Relaxed structures from a DFT study of Al(CH3)3I adsorbed on Al-terminated θ-CuAl2(001)

They can include metastable forms and reference structures, such as a clean host or a free molecule. Learned potentials proposed many of the starting structures, and made any amorphous part.

A slab (Al65C3Cu24H9I), relaxed in rev-vdW-DF2 with the first 48 atoms held:
102
Lattice="12.0884 0 0 0 12.0884 0 0 0 27.5" pbc="T T F"
Al 3.979 0.957 6
Al 10.023 0.957 6
Al 0.957 2.065 6
Al 7.001 2.065 6
Al 5.088 3.979 6
Al 11.132 3.979 6
Al 2.065 5.088 6
Al 8.11 5.088 6
Al 3.979 7.001 6
Al 10.023 7.001 6
Al 0.957 8.11 6
Al 7.001 8.11 6
Al 5.088 10.023 6
Al 11.132 10.023 6
Al 2.065 11.132 6
Al 8.11 11.132 6
Cu 0 0 7.218
Cu 6.044 0 7.218
Cu 3.022 3.022 7.218
Cu 9.066 3.022 7.218
Cu 0 6.044 7.218
Cu 6.044 6.044 7.218
Cu 3.022 9.066 7.218
Cu 9.066 9.066 7.218
Al 2.065 0.957 8.435
Al 8.11 0.957 8.435
Al 5.088 2.065 8.435
Al 11.132 2.065 8.435
Al 0.957 3.979 8.435
Al 7.001 3.979 8.435
Al 3.979 5.088 8.435
Al 10.023 5.088 8.435
Al 2.065 7.001 8.435
Al 8.11 7.001 8.435
Al 5.088 8.11 8.435
Al 11.132 8.11 8.435
Al 0.957 10.023 8.435
Al 7.001 10.023 8.435
Al 3.979 11.132 8.435
Al 10.023 11.132 8.435
Cu 0 0 9.653
Cu 6.044 0 9.653
Cu 3.022 3.022 9.653
Cu 9.066 3.022 9.653
Cu 0 6.044 9.653
Cu 6.044 6.044 9.653
Cu 3.022 9.066 9.653
Cu 9.066 9.066 9.653
Al 3.977 0.932 10.785
Al 10.028 0.952 10.808
Al 0.961 2.061 10.841
Al 6.986 2.077 10.82
Al 5.102 3.968 10.816
Al 11.151 3.96 10.8
Al 2.07 5.082 10.807
Al 8.119 5.114 10.807
Al 3.952 6.976 10.784
Al 9.997 6.992 10.806
Al 0.945 8.124 10.82
Al 6.992 8.118 10.85
Al 11.142 10.009 10.816
Al 2.09 11.134 10.785
Al 8.135 11.158 10.784
Al 5.074 10.036 10.854
Cu 0.02 0.001 12.127
Cu 3.022 3.002 12.127
Cu 9.064 3.02 12.118
Cu 0.004 6.046 12.117
Cu 6.06 6.053 12.131
Cu 3.026 9.084 12.14
Cu 9.057 9.05 12.132
Cu 6.027 12.084 12.14
Al 2.255 0.767 12.998
Al 9.957 5.156 13.001
Al 5.092 8.108 13.044
Al 7 10.015 13.043
Al 8.149 0.925 13.087
Al 5.131 2.11 13.084
Al 11.163 2.097 13.102
Al 0.926 3.948 13.103
Al 6.987 3.969 13.116
Al 3.955 5.101 13.094
Al 2.098 6.962 13.086
Al 11.142 8.123 13.115
Al 0.911 9.979 13.083
Al 10.01 11.156 13.095
Al 8.075 7.036 13.293
Al 4.133 10.978 13.436
Al 5.614 9.494 15.437
H 4.256 0.047 15.622
H 2.981 10.874 15.623
C 4.069 11.05 15.601
I 8.153 6.933 15.925
H 4.898 6.983 15.937
H 8.13 10.194 15.941
H 3.514 8.101 16.081
H 7.022 11.587 16.076
C 4.597 7.99 16.255
C 7.123 10.503 16.255
H 4.4 10.715 16.608
H 4.771 8.042 17.346
H 7.066 10.334 17.346

A slab (Al65C3Cu24H9I), relaxed in rev-vdW-DF2 with the first 48 atoms held:
102
Lattice="12.0884 0 0 0 12.0884 0 0 0 27.5" pbc="T T F"
Al 3.979 0.957 6
Al 10.023 0.957 6
Al 0.957 2.065 6
Al 7.001 2.065 6
Al 5.088 3.979 6
Al 11.132 3.979 6
Al 2.065 5.088 6
Al 8.11 5.088 6
Al 3.979 7.001 6
Al 10.023 7.001 6
Al 0.957 8.11 6
Al 7.001 8.11 6
Al 5.088 10.023 6
Al 11.132 10.023 6
Al 2.065 11.132 6
Al 8.11 11.132 6
Cu 0 0 7.218
Cu 6.044 0 7.218
Cu 3.022 3.022 7.218
Cu 9.066 3.022 7.218
Cu 0 6.044 7.218
Cu 6.044 6.044 7.218
Cu 3.022 9.066 7.218
Cu 9.066 9.066 7.218
Al 2.065 0.957 8.435
Al 8.11 0.957 8.435
Al 5.088 2.065 8.435
Al 11.132 2.065 8.435
Al 0.957 3.979 8.435
Al 7.001 3.979 8.435
Al 3.979 5.088 8.435
Al 10.023 5.088 8.435
Al 2.065 7.001 8.435
Al 8.11 7.001 8.435
Al 5.088 8.11 8.435
Al 11.132 8.11 8.435
Al 0.957 10.023 8.435
Al 7.001 10.023 8.435
Al 3.979 11.132 8.435
Al 10.023 11.132 8.435
Cu 0 0 9.653
Cu 6.044 0 9.653
Cu 3.022 3.022 9.653
Cu 9.066 3.022 9.653
Cu 0 6.044 9.653
Cu 6.044 6.044 9.653
Cu 3.022 9.066 9.653
Cu 9.066 9.066 9.653
Al 9.99 0.941 10.801
Al 0.963 2.06 10.84
Al 6.966 2.076 10.797
Al 5.086 3.957 10.8
Al 11.15 3.96 10.794
Al 2.08 5.076 10.822
Al 8.11 5.088 10.83
Al 3.968 6.974 10.808
Al 10.009 6.985 10.818
Al 0.946 8.125 10.818
Al 6.988 8.121 10.811
Al 5.092 10.018 10.818
Al 11.141 10.018 10.817
Al 8.097 11.141 10.822
Al 2.087 11.171 10.774
Al 3.988 0.981 10.884
Cu 5.996 0.017 12.149
Cu 12.061 0.013 12.112
Cu 9.037 3.025 12.113
Cu 6.05 6.042 12.116
Cu 0.006 6.059 12.123
Cu 3.016 9.038 12.11
Cu 9.064 9.066 12.127
Cu 3.019 2.968 12.178
Al 6.868 3.869 13.035
Al 3.816 11.186 13.013
Al 8.094 0.941 13.096
Al 11.124 2.117 13.067
Al 0.906 3.961 13.092
Al 3.995 5.056 13.121
Al 10.016 5.096 13.106
Al 2.136 6.923 13.081
Al 8.16 6.953 13.092
Al 5.118 8.134 13.094
Al 11.193 8.181 13.084
Al 0.962 10.047 13.108
Al 6.963 9.999 13.108
Al 9.962 11.178 13.092
Al 1.933 0.958 13.292
Al 5.026 1.998 13.426
H 4.156 0.714 15.216
C 4.72 1.627 15.468
H 4.165 2.529 15.749
H 5.704 1.487 15.928
I 1.191 1.184 16.115
H 3.757 10.47 16.348
Al 3.626 0.806 17.243
C 3.987 10.967 17.306
H 5.047 10.765 17.534
H 3.385 10.47 18.083
H 3.56 3.099 18.432
C 3.823 2.071 18.723
H 4.86 2.083 19.096
H 3.176 1.793 19.571

A slab (Al65C3Cu24H9I), relaxed in rev-vdW-DF2 with the first 48 atoms held:
102
Lattice="12.0884 0 0 0 12.0884 0 0 0 27.5" pbc="T T F"
Al 3.979 0.957 6
Al 10.023 0.957 6
Al 0.957 2.065 6
Al 7.001 2.065 6
Al 5.088 3.979 6
Al 11.132 3.979 6
Al 2.065 5.088 6
Al 8.11 5.088 6
Al 3.979 7.001 6
Al 10.023 7.001 6
Al 0.957 8.11 6
Al 7.001 8.11 6
Al 5.088 10.023 6
Al 11.132 10.023 6
Al 2.065 11.132 6
Al 8.11 11.132 6
Cu 0 0 7.218
Cu 6.044 0 7.218
Cu 3.022 3.022 7.218
Cu 9.066 3.022 7.218
Cu 0 6.044 7.218
Cu 6.044 6.044 7.218
Cu 3.022 9.066 7.218
Cu 9.066 9.066 7.218
Al 2.065 0.957 8.435
Al 8.11 0.957 8.435
Al 5.088 2.065 8.435
Al 11.132 2.065 8.435
Al 0.957 3.979 8.435
Al 7.001 3.979 8.435
Al 3.979 5.088 8.435
Al 10.023 5.088 8.435
Al 2.065 7.001 8.435
Al 8.11 7.001 8.435
Al 5.088 8.11 8.435
Al 11.132 8.11 8.435
Al 0.957 10.023 8.435
Al 7.001 10.023 8.435
Al 3.979 11.132 8.435
Al 10.023 11.132 8.435
Cu 0 0 9.653
Cu 6.044 0 9.653
Cu 3.022 3.022 9.653
Cu 9.066 3.022 9.653
Cu 0 6.044 9.653
Cu 6.044 6.044 9.653
Cu 3.022 9.066 9.653
Cu 9.066 9.066 9.653
Al 9.979 0.931 10.779
Al 6.965 2.081 10.774
Al 5.071 3.957 10.812
Al 11.141 3.95 10.786
Al 2.09 5.097 10.818
Al 8.097 5.1 10.829
Al 3.985 7.011 10.842
Al 9.994 6.994 10.815
Al 0.948 8.127 10.797
Al 6.974 8.12 10.783
Al 5.084 10.007 10.804
Al 11.138 10.017 10.815
Al 8.083 11.125 10.841
Al 2.098 11.157 10.776
Al 3.979 0.971 10.873
Al 0.973 2.046 10.868
Cu 9.023 3.044 12.097
Cu 6.03 6.061 12.131
Cu 12.064 6.074 12.11
Cu 3.043 9.036 12.101
Cu 9.058 9.078 12.13
Cu 6.015 12.066 12.142
Cu 12.057 12.086 12.11
Cu 2.998 2.964 12.286
Al 6.867 3.873 13.026
Al 0.785 3.961 13.034
Al 6.85 9.852 13.024
Al 8.092 0.973 13.084
Al 11.062 2.074 13.064
Al 9.964 5.14 13.08
Al 3.935 5.158 13.057
Al 2.062 6.981 13.089
Al 8.1 7.003 13.12
Al 11.186 8.191 13.079
Al 0.987 10.022 13.088
Al 3.883 11.14 13.062
Al 9.944 11.201 13.082
Al 1.949 0.825 13.262
Al 5.095 1.945 13.328
Al 4.962 7.998 13.411
Al 2.99 2.697 14.855
H 0.834 0.491 15.113
H 5.574 1.043 15.326
C 1.613 1.191 15.472
C 4.833 1.838 15.539
H 1.026 1.932 16.042
H 5.381 2.679 15.988
H 1.762 4.657 16.046
I 4.55 7.931 16.002
H 2.224 0.593 16.167
C 2.725 4.136 16.177
H 3.511 4.906 16.163
H 4.218 1.365 16.327
H 2.723 3.681 17.184

A slab (Al65C3Cu24H9I), relaxed in rev-vdW-DF2 with the first 48 atoms held:
102
Lattice="12.0884 0 0 0 12.0884 0 0 0 27.5" pbc="T T F"
Al 3.979 0.957 6
Al 10.023 0.957 6
Al 0.957 2.065 6
Al 7.001 2.065 6
Al 5.088 3.979 6
Al 11.132 3.979 6
Al 2.065 5.088 6
Al 8.11 5.088 6
Al 3.979 7.001 6
Al 10.023 7.001 6
Al 0.957 8.11 6
Al 7.001 8.11 6
Al 5.088 10.023 6
Al 11.132 10.023 6
Al 2.065 11.132 6
Al 8.11 11.132 6
Cu 0 0 7.218
Cu 6.044 0 7.218
Cu 3.022 3.022 7.218
Cu 9.066 3.022 7.218
Cu 0 6.044 7.218
Cu 6.044 6.044 7.218
Cu 3.022 9.066 7.218
Cu 9.066 9.066 7.218
Al 2.065 0.957 8.435
Al 8.11 0.957 8.435
Al 5.088 2.065 8.435
Al 11.132 2.065 8.435
Al 0.957 3.979 8.435
Al 7.001 3.979 8.435
Al 3.979 5.088 8.435
Al 10.023 5.088 8.435
Al 2.065 7.001 8.435
Al 8.11 7.001 8.435
Al 5.088 8.11 8.435
Al 11.132 8.11 8.435
Al 0.957 10.023 8.435
Al 7.001 10.023 8.435
Al 3.979 11.132 8.435
Al 10.023 11.132 8.435
Cu 0 0 9.653
Cu 6.044 0 9.653
Cu 3.022 3.022 9.653
Cu 9.066 3.022 9.653
Cu 0 6.044 9.653
Cu 6.044 6.044 9.653
Cu 3.022 9.066 9.653
Cu 9.066 9.066 9.653
Al 3.957 0.918 10.776
Al 10.035 0.947 10.822
Al 0.953 2.069 10.819
Al 6.992 2.07 10.817
Al 5.099 3.962 10.818
Al 11.145 3.966 10.811
Al 2.077 5.114 10.808
Al 8.123 5.103 10.818
Al 3.965 7.011 10.822
Al 10.022 7 10.83
Al 0.958 8.132 10.8
Al 6.983 8.128 10.794
Al 5.081 10.028 10.84
Al 11.166 10.012 10.797
Al 8.141 11.147 10.802
Al 2.056 11.107 10.884
Cu 3.028 3.049 12.11
Cu 9.068 3.022 12.127
Cu 6.038 6.029 12.123
Cu 12.082 6.045 12.116
Cu 9.095 9.063 12.113
Cu 0.047 12.072 12.149
Cu 6.07 12.074 12.114
Cu 3.026 9.119 12.177
Al 2.224 0.903 13.02
Al 11.265 8.22 13.033
Al 8.17 0.909 13.093
Al 5.083 2.041 13.109
Al 11.169 2.088 13.108
Al 6.939 3.907 13.084
Al 0.926 3.954 13.094
Al 9.972 5.136 13.091
Al 3.91 5.163 13.081
Al 2.051 7.029 13.119
Al 8.115 6.993 13.107
Al 5.138 8.126 13.093
Al 7.008 9.97 13.067
Al 10.038 11.146 13.097
Al 4.106 11.13 13.292
Al 1.02 10.093 13.423
H 1.864 11.366 15.259
C 1.329 10.426 15.469
H 1.912 9.529 15.707
H 0.346 10.515 15.944
I 4.856 10.911 16.117
H 2.206 1.533 16.558
Al 2.422 11.15 17.285
C 2.011 0.968 17.485
H 0.952 1.123 17.749
H 2.617 1.43 18.281
H 2.557 8.779 18.304
C 2.27 9.776 18.671
H 1.236 9.708 19.048
H 2.916 10.007 19.533

A slab (Al65C3Cu24H9I), relaxed in rev-vdW-DF2 with the first 48 atoms held:
102
Lattice="12.0884 0 0 0 12.0884 0 0 0 27.5" pbc="T T F"
Al 3.979 0.957 6
Al 10.023 0.957 6
Al 0.957 2.065 6
Al 7.001 2.065 6
Al 5.088 3.979 6
Al 11.132 3.979 6
Al 2.065 5.088 6
Al 8.11 5.088 6
Al 3.979 7.001 6
Al 10.023 7.001 6
Al 0.957 8.11 6
Al 7.001 8.11 6
Al 5.088 10.023 6
Al 11.132 10.023 6
Al 2.065 11.132 6
Al 8.11 11.132 6
Cu 0 0 7.218
Cu 6.044 0 7.218
Cu 3.022 3.022 7.218
Cu 9.066 3.022 7.218
Cu 0 6.044 7.218
Cu 6.044 6.044 7.218
Cu 3.022 9.066 7.218
Cu 9.066 9.066 7.218
Al 2.065 0.957 8.435
Al 8.11 0.957 8.435
Al 5.088 2.065 8.435
Al 11.132 2.065 8.435
Al 0.957 3.979 8.435
Al 7.001 3.979 8.435
Al 3.979 5.088 8.435
Al 10.023 5.088 8.435
Al 2.065 7.001 8.435
Al 8.11 7.001 8.435
Al 5.088 8.11 8.435
Al 11.132 8.11 8.435
Al 0.957 10.023 8.435
Al 7.001 10.023 8.435
Al 3.979 11.132 8.435
Al 10.023 11.132 8.435
Cu 0 0 9.653
Cu 6.044 0 9.653
Cu 3.022 3.022 9.653
Cu 9.066 3.022 9.653
Cu 0 6.044 9.653
Cu 6.044 6.044 9.653
Cu 3.022 9.066 9.653
Cu 9.066 9.066 9.653
Al 3.972 0.966 10.818
Al 10.018 0.95 10.819
Al 0.944 2.097 10.8
Al 6.986 2.079 10.811
Al 5.09 3.976 10.823
Al 11.151 3.978 10.806
Al 8.131 5.1 10.809
Al 3.943 6.987 10.773
Al 10.03 6.989 10.819
Al 6.982 8.12 10.815
Al 5.092 10.012 10.815
Al 11.156 9.998 10.792
Al 8.123 11.143 10.819
Al 2.083 11.16 10.8
Al 2.051 5.09 10.852
Al 0.969 8.095 10.855
Cu 0.003 0.022 12.112
Cu 6.048 0 12.127
Cu 9.066 3.021 12.119
Cu 3.01 3.068 12.143
Cu 6.06 6.048 12.113
Cu 3.007 9.087 12.115
Cu 9.05 9.063 12.122
Cu 0.053 6.05 12.179
Al 3.89 5.267 13.003
Al 8.162 0.908 13.089
Al 2.094 0.961 13.088
Al 5.111 2.099 13.108
Al 11.205 2.154 13.05
Al 6.97 3.947 13.095
Al 10.032 5.095 13.107
Al 8.165 6.946 13.086
Al 5.057 8.1 13.115
Al 11.144 8.16 13.092
Al 0.905 10.025 13.069
Al 6.925 9.956 13.082
Al 10.02 11.139 13.102
Al 3.943 11.181 13.095
Al 0.975 3.995 13.309
Al 2.035 7.153 13.353
H 2.097 4.726 14.929
H 0.371 4.651 15.642
C 1.405 4.285 15.677
H 1.494 3.196 15.772
H 4.66 5.298 16.018
I 1.811 7.802 16.052
C 4.305 5.098 17.045
Al 2.348 5.281 17.2
H 4.632 4.075 17.303
H 4.845 5.788 17.713
H 0.321 5.577 18.787
C 1.389 5.347 18.913
H 1.456 4.376 19.433
H 1.814 6.104 19.591
